Relaxed structures from a DFT study of the etch step (*O)3SiCl + HF(g) + HF(g) → (*O)3SiF + HCl(g) + HF(g) (HF replacing Cl, with a second HF as the proton's relay) on α-cristobalite SiO2(101) with 4.9 Cl per nm²

They can include metastable forms, forms that only their symmetry keeps from distorting, and reference structures, such as a clean host or a free molecule. Many lattices were held, and may come from another functional. Learned potentials proposed many of the starting structures, and made any amorphous part.

A slab (8 Cl, 2 F, 10 H, 56 O and 32 Si atoms), relaxed in r2SCAN+rVV10 with the first 40 atoms held:
108
Lattice="12.8567 0 0 -2.0524 12.6918 0 0 0 25" pbc="T T F"
H 7.08 2.814 6
H 3.353 5.987 6
H -0.375 9.16 6
H 8.755 12.333 6
H 1.73 0.184 6.474
H 10.859 3.357 6.474
H 7.132 6.53 6.474
H 3.405 9.703 6.474
O 5.86 1.102 7.332
O 2.133 4.275 7.332
O 11.262 7.448 7.332
O 7.535 10.621 7.332
Si 6.589 2.542 7.355
Si 2.862 5.715 7.355
Si -0.866 8.888 7.355
Si 8.264 12.061 7.355
Si 2.254 0.295 7.843
O 9.267 0.518 7.774
Si 11.383 3.467 7.843
O 5.539 3.691 7.774
Si 7.656 6.64 7.843
O 1.812 6.864 7.774
Si 3.929 9.813 7.843
O 10.941 10.037 7.774
O 0 2.816 7.898
O 9.129 5.989 7.898
O 5.402 9.162 7.898
O 1.675 12.335 7.898
Si 5.232 0.017 8.345
O 2.383 1.84 8.29
Si 1.505 3.19 8.345
O 11.512 5.013 8.29
Si 10.634 6.363 8.345
O 7.785 8.186 8.29
Si 6.907 9.536 8.345
O 4.058 11.358 8.29
O 7.806 2.577 8.414
O 4.078 5.75 8.414
O 0.351 8.923 8.414
O 9.481 12.096 8.414
Si 9.104 1.72 8.843
Si 5.377 4.892 8.847
Si 1.649 8.064 8.841
Si 10.779 11.238 8.844
O 10.409 2.673 8.868
O 6.681 5.848 8.867
O 2.953 9.02 8.867
O -0.774 12.194 8.867
O 5.267 0.649 9.836
O 1.531 3.813 9.836
O 10.664 6.999 9.835
O 6.957 10.167 9.83
O 8.896 1.123 10.327
O 5.183 4.294 10.332
O 1.443 7.449 10.317
O 10.584 10.628 10.324
Si 4.741 0.371 11.336
O 9.464 5.258 11.345
Si 10.168 6.713 11.345
O 5.718 8.424 11.323
Si 6.438 9.868 11.325
O 1.941 11.632 11.332
O 0.316 2.118 11.41
Si 1.041 3.559 11.351
O 5.367 11.002 11.742
O 11.039 0.613 11.787
Si 9.561 1.261 11.794
O 3.712 1.527 11.785
O 7.32 3.795 11.815
Si 5.84 4.439 11.805
O -0.001 4.713 11.779
O 3.579 6.948 11.793
Si 2.108 7.615 11.78
O 9.11 7.847 11.799
O -0.154 10.117 11.836
Si -1.626 10.783 11.798
O 9.693 2.805 12.244
O 5.973 5.992 12.234
O 2.266 9.175 12.164
O -1.476 12.338 12.204
Si 12.52 0.968 12.33
Si 8.81 4.152 12.325
Si 5.066 7.318 12.301
Si 1.345 10.489 12.302
O 5.98 0.387 12.376
O 2.302 3.638 12.355
O 11.413 6.786 12.371
O 7.664 9.935 12.372
O 8.614 0.444 12.816
Si 3.563 2.752 12.835
O 4.895 3.656 12.846
Si -0.156 5.93 12.835
O 1.156 6.867 12.839
Si 8.955 9.08 12.839
O 10.265 10.018 12.833
Si 5.235 12.238 12.764
Cl 8.799 4.868 14.209
Cl 5.002 8.03 14.193
Cl 1.381 11.126 14.219
F 5.067 11.632 14.227
Cl 12.424 1.56 14.256
Cl 3.245 2.078 14.702
Cl -0.406 5.244 14.71
Cl 8.686 8.437 14.726
Cl 6.855 2.035 15.388
H 6.246 11.966 15.488
H 7.856 1.352 15.835
F 6.838 12.431 16.041

A slab (8 Cl, 2 F, 10 H, 56 O and 32 Si atoms), relaxed in r2SCAN+rVV10 with the first 40 atoms held:
108
Lattice="12.8567 0 0 -2.0524 12.6918 0 0 0 25" pbc="T T F"
H 7.08 2.814 6
H 3.353 5.987 6
H -0.375 9.16 6
H 8.755 12.333 6
H 1.73 0.184 6.474
H 10.859 3.357 6.474
H 7.132 6.53 6.474
H 3.405 9.703 6.474
O 5.86 1.102 7.332
O 2.133 4.275 7.332
O 11.262 7.448 7.332
O 7.535 10.621 7.332
Si 6.589 2.542 7.355
Si 2.862 5.715 7.355
Si -0.866 8.888 7.355
Si 8.264 12.061 7.355
Si 2.254 0.295 7.843
O 9.267 0.518 7.774
Si 11.383 3.467 7.843
O 5.539 3.691 7.774
Si 7.656 6.64 7.843
O 1.812 6.864 7.774
Si 3.929 9.813 7.843
O 10.941 10.037 7.774
O 0 2.816 7.898
O 9.129 5.989 7.898
O 5.402 9.162 7.898
O 1.675 12.335 7.898
Si 5.232 0.017 8.345
O 2.383 1.84 8.29
Si 1.505 3.19 8.345
O 11.512 5.013 8.29
Si 10.634 6.363 8.345
O 7.785 8.186 8.29
Si 6.907 9.536 8.345
O 4.058 11.358 8.29
O 7.806 2.577 8.414
O 4.078 5.75 8.414
O 0.351 8.923 8.414
O 9.481 12.096 8.414
Si 9.101 1.719 8.842
Si 5.377 4.891 8.845
Si 1.649 8.065 8.843
Si 10.779 11.237 8.842
O 10.409 2.671 8.87
O 6.68 5.849 8.866
O 2.953 9.021 8.867
O -0.774 12.194 8.868
O 5.261 0.654 9.83
O 1.54 3.819 9.834
O 10.671 7.002 9.831
O 6.954 10.167 9.832
O 8.89 1.12 10.332
O 5.186 4.286 10.326
O 1.452 7.461 10.324
O 10.579 10.631 10.322
Si 10.182 6.73 11.345
Si 6.466 9.918 11.348
Si 4.783 0.41 11.351
O 0.324 2.129 11.397
Si 1.053 3.569 11.351
O 9.465 5.283 11.36
O 5.71 8.496 11.4
O 2.008 11.662 11.416
O 11.054 0.625 11.769
Si 9.586 1.29 11.777
O 3.75 1.566 11.789
O 7.326 3.804 11.798
Si 5.851 4.461 11.793
O 0.006 4.722 11.774
O 3.598 6.966 11.789
Si 2.124 7.626 11.786
O 9.132 7.873 11.791
O -0.12 10.143 11.775
Si -1.599 10.79 11.781
O 5.443 11.096 11.763
O 9.713 2.832 12.221
O 6.011 6.025 12.17
O 2.278 9.184 12.184
O -1.459 12.347 12.187
O 6.061 0.485 12.335
Si 12.539 0.975 12.315
Si 8.808 4.168 12.322
Si 5.081 7.33 12.317
Si 1.359 10.5 12.322
O 2.299 3.641 12.368
O 11.431 6.804 12.365
O 7.719 9.981 12.363
Si 3.585 2.784 12.845
O 4.885 3.73 12.847
Si -0.143 5.94 12.831
O 1.174 6.868 12.842
Si 8.992 9.103 12.834
O 10.319 10.018 12.837
Si 5.256 12.294 12.827
O 8.672 0.505 12.881
Cl 12.43 1.558 14.244
Cl 8.786 4.848 14.219
Cl 5.008 7.916 14.248
Cl 1.265 11.081 14.253
H 9.103 0.99 14.511
F 6.808 2.284 14.62
Cl 3.289 2.094 14.708
Cl -0.408 5.248 14.702
Cl 8.706 8.45 14.716
Cl 4.972 11.58 14.684
H 7.6 2.127 15.1
F 9.14 1.458 15.33

A slab (8 Cl, 2 F, 10 H, 56 O and 32 Si atoms), relaxed in r2SCAN+rVV10 with the first 40 atoms held:
108
Lattice="12.8567 0 0 -2.0524 12.6918 0 0 0 25" pbc="T T F"
H 7.08 2.814 6
H 3.353 5.987 6
H -0.375 9.16 6
H 8.755 12.333 6
H 1.73 0.184 6.474
H 10.859 3.357 6.474
H 7.132 6.53 6.474
H 3.405 9.703 6.474
O 5.86 1.102 7.332
O 2.133 4.275 7.332
O 11.262 7.448 7.332
O 7.535 10.621 7.332
Si 6.589 2.542 7.355
Si 2.862 5.715 7.355
Si -0.866 8.888 7.355
Si 8.264 12.061 7.355
Si 2.254 0.295 7.843
O 9.267 0.518 7.774
Si 11.383 3.467 7.843
O 5.539 3.691 7.774
Si 7.656 6.64 7.843
O 1.812 6.864 7.774
Si 3.929 9.813 7.843
O 10.941 10.037 7.774
O 0 2.816 7.898
O 9.129 5.989 7.898
O 5.402 9.162 7.898
O 1.675 12.335 7.898
Si 5.232 0.017 8.345
O 2.383 1.84 8.29
Si 1.505 3.19 8.345
O 11.512 5.013 8.29
Si 10.634 6.363 8.345
O 7.785 8.186 8.29
Si 6.907 9.536 8.345
O 4.058 11.358 8.29
O 7.806 2.577 8.414
O 4.078 5.75 8.414
O 0.351 8.923 8.414
O 9.481 12.096 8.414
Si 9.105 1.718 8.844
Si 5.376 4.892 8.842
Si 1.649 8.065 8.842
Si 10.779 11.239 8.844
O 10.407 2.677 8.867
O 6.68 5.848 8.868
O 2.953 9.02 8.868
O -0.772 12.192 8.867
O 5.266 0.645 9.835
O 1.535 3.823 9.835
O 10.669 6.994 9.834
O 6.944 10.16 9.839
O 8.914 1.109 10.324
O 5.172 4.284 10.32
O 1.447 7.454 10.32
O 10.576 10.643 10.329
Si 4.771 0.381 11.347
Si 1.041 3.54 11.346
Si 10.17 6.717 11.341
Si 6.435 9.897 11.347
O 0.332 2.09 11.356
O 9.434 5.283 11.368
O 5.69 8.465 11.371
O 1.998 11.629 11.383
O 11.052 0.616 11.803
Si 9.578 1.27 11.791
O 3.724 1.531 11.779
O 7.313 3.775 11.786
Si 5.841 4.44 11.783
O -0.011 4.68 11.797
O 3.582 6.94 11.799
Si 2.11 7.606 11.786
O 9.114 7.86 11.777
O -0.131 10.132 11.781
Si -1.608 10.788 11.793
O 5.408 11.06 11.783
O 9.727 2.83 12.185
O 5.994 5.999 12.184
O 2.264 9.161 12.193
O -1.473 12.333 12.236
Si 12.536 0.976 12.329
Si 8.799 4.136 12.304
Si 5.069 7.311 12.305
Si 1.352 10.485 12.313
O 6.018 0.451 12.368
O 2.292 3.615 12.366
O 11.415 6.779 12.365
O 7.677 9.93 12.381
O 8.608 0.531 12.837
Si 3.574 2.752 12.831
O 4.891 3.681 12.838
Si -0.16 5.914 12.834
O 1.158 6.84 12.833
Si 8.98 9.096 12.807
O 10.318 9.976 12.828
Si 5.251 12.285 12.832
Cl 12.516 1.687 14.215
Cl 8.723 4.748 14.23
Cl 5.015 7.93 14.232
Cl 1.277 11.093 14.237
F 8.642 11.764 14.474
Cl 3.317 2.068 14.706
Cl -0.437 5.27 14.721
Cl 8.743 8.317 14.687
Cl 4.975 11.598 14.704
H 8.201 11.539 15.272
H 7.827 9.739 16.01
F 7.578 10.521 16.466

A slab (8 Cl, 2 F, 10 H, 56 O and 32 Si atoms), relaxed in r2SCAN+rVV10 with the first 40 atoms held:
108
Lattice="12.8567 0 0 -2.0524 12.6918 0 0 0 25" pbc="T T F"
H 7.08 2.814 6
H 3.353 5.987 6
H -0.375 9.16 6
H 8.755 12.333 6
H 1.73 0.184 6.474
H 10.859 3.357 6.474
H 7.132 6.53 6.474
H 3.405 9.703 6.474
O 5.86 1.102 7.332
O 2.133 4.275 7.332
O 11.262 7.448 7.332
O 7.535 10.621 7.332
Si 6.589 2.542 7.355
Si 2.862 5.715 7.355
Si -0.866 8.888 7.355
Si 8.264 12.061 7.355
Si 2.254 0.295 7.843
O 9.267 0.518 7.774
Si 11.383 3.467 7.843
O 5.539 3.691 7.774
Si 7.656 6.64 7.843
O 1.812 6.864 7.774
Si 3.929 9.813 7.843
O 10.941 10.037 7.774
O 0 2.816 7.898
O 9.129 5.989 7.898
O 5.402 9.162 7.898
O 1.675 12.335 7.898
Si 5.232 0.017 8.345
O 2.383 1.84 8.29
Si 1.505 3.19 8.345
O 11.512 5.013 8.29
Si 10.634 6.363 8.345
O 7.785 8.186 8.29
Si 6.907 9.536 8.345
O 4.058 11.358 8.29
O 7.806 2.577 8.414
O 4.078 5.75 8.414
O 0.351 8.923 8.414
O 9.481 12.096 8.414
Si 9.104 1.718 8.843
Si 5.376 4.892 8.842
Si 1.649 8.065 8.841
Si 10.779 11.239 8.846
O 10.408 2.674 8.868
O 6.68 5.848 8.868
O 2.953 9.021 8.868
O -0.772 12.192 8.866
O 5.274 0.649 9.834
O 1.538 3.822 9.835
O 10.662 6.995 9.833
O 6.94 10.166 9.835
O 8.907 1.109 10.326
O 5.176 4.28 10.321
O 1.451 7.449 10.317
O 10.58 10.647 10.33
Si 4.783 0.365 11.343
O 0.37 2.057 11.344
Si 1.055 3.52 11.346
Si 10.173 6.707 11.345
Si 6.47 9.87 11.349
O 9.461 5.257 11.357
O 5.73 8.436 11.364
O 2.035 11.604 11.369
O 11.07 0.619 11.776
Si 9.596 1.264 11.782
O 3.733 1.498 11.799
O 7.326 3.764 11.775
Si 5.851 4.424 11.782
O -0.006 4.644 11.816
O 3.601 6.934 11.777
Si 2.122 7.588 11.78
O 9.107 7.822 11.807
O -0.112 10.134 11.762
Si -1.603 10.764 11.798
O 5.414 11.009 11.81
O 9.725 2.812 12.207
O 5.999 5.977 12.201
O 2.273 9.142 12.197
Si 12.552 0.959 12.323
Si 8.808 4.131 12.304
O 11.436 6.763 12.349
Si 5.084 7.297 12.303
Si 1.368 10.47 12.3
O -1.475 12.306 12.261
O 6.044 0.434 12.357
O 2.312 3.598 12.36
O 7.721 9.934 12.358
O 8.649 0.487 12.838
Si 3.586 2.733 12.836
O 4.912 3.648 12.834
Si -0.15 5.895 12.834
O 1.181 6.807 12.824
Si 8.991 9.063 12.85
O 10.355 9.911 12.815
Si 5.276 12.268 12.801
Cl 12.51 1.73 14.189
Cl 8.726 4.762 14.221
Cl 5.008 7.937 14.219
Cl 1.309 11.097 14.221
F 8.965 11.687 14.401
Cl 3.32 2.067 14.717
Cl -0.434 5.282 14.73
Cl 8.698 8.387 14.722
Cl 4.989 11.628 14.725
H 8.492 12.234 15.004
H 8.649 0.048 15.608
F 9.469 0.387 15.919
